Relaxed structures from a DFT study of the aqueous cleavage of the Hf-O bond of Hf(OH)3-OHf(OH)3 (a cluster model of HfO2) by OH⁻; 4 further explicit waters, hydrolysis

They can include metastable forms and fragments. Learned potentials proposed many of the starting structures.

The reactants' complex (15 H, 2 Hf and 12 O atoms, charge -1, singlet), relaxed in B3LYP-D4 in a continuum of water:
29
pbc="F F F"
O -0.881 -1.741 0.849
Hf -2.038 -0.441 -0.283
O -2.942 1.193 0.58
O -3.665 -1.571 -0.249
O -0.257 0.82 -0.197
Hf 1.787 0.609 -0.938
O 2.282 0.743 1.097
O 0.831 0.2 -2.752
O 2.126 2.576 -1.297
O 1.418 -1.649 -0.434
O 3.613 -0.064 -1.542
O 0.445 -0.26 2.816
O -1.751 -0.519 -2.265
O -1.146 2.041 2.518
H -1.251 -2.6 1.097
H -3.868 1.103 0.846
H -4.47 -2.071 -0.094
H 3.198 0.583 1.363
H 1.282 -0.317 -3.433
H 1.955 2.973 -2.162
H 1.368 -2.232 -1.206
H 3.915 -0.979 -1.468
H -0.637 1.221 2.713
H 0.563 -1.792 0.076
H -0.056 -0.848 2.207
H -0.838 -0.255 -2.554
H 1.168 0.102 2.234
H -0.283 1.425 0.565
H -1.869 1.751 1.914

The products' complex (15 H, 2 Hf and 12 O atoms, charge -1, singlet), relaxed in B3LYP-D4 in a continuum of water:
29
pbc="F F F"
O 1.446 -2.976 -2.695
Hf 0.442 -1.281 -2.352
O -0.463 -2.02 -0.642
O -0.507 -1.389 -4.146
O 2.145 -0.131 -2.259
Hf -0.782 1.116 2.252
O -2.094 -0.302 2.929
O 0.549 1.088 3.785
O 0.359 2.315 0.984
O 0.453 -0.658 1.439
O -1.87 2.706 2.913
O 2.504 0.754 0.326
O -0.606 0.472 -1.82
O -1.936 0.843 0.307
H 2.005 -3.757 -2.7
H -0.355 -2.967 -0.474
H -1.17 -0.714 -4.348
H -2.76 -0.803 2.442
H 1.226 0.407 3.894
H 0.008 2.651 0.148
H 0.055 -1.195 0.688
H -2.648 2.587 3.476
H -1.404 0.704 -0.569
H 1.305 -0.308 1.07
H 2.396 0.483 -0.62
H -0.425 1.306 -2.275
H 1.802 1.436 0.487
H 2.969 -0.547 -2.549
H -2.643 0.182 0.31
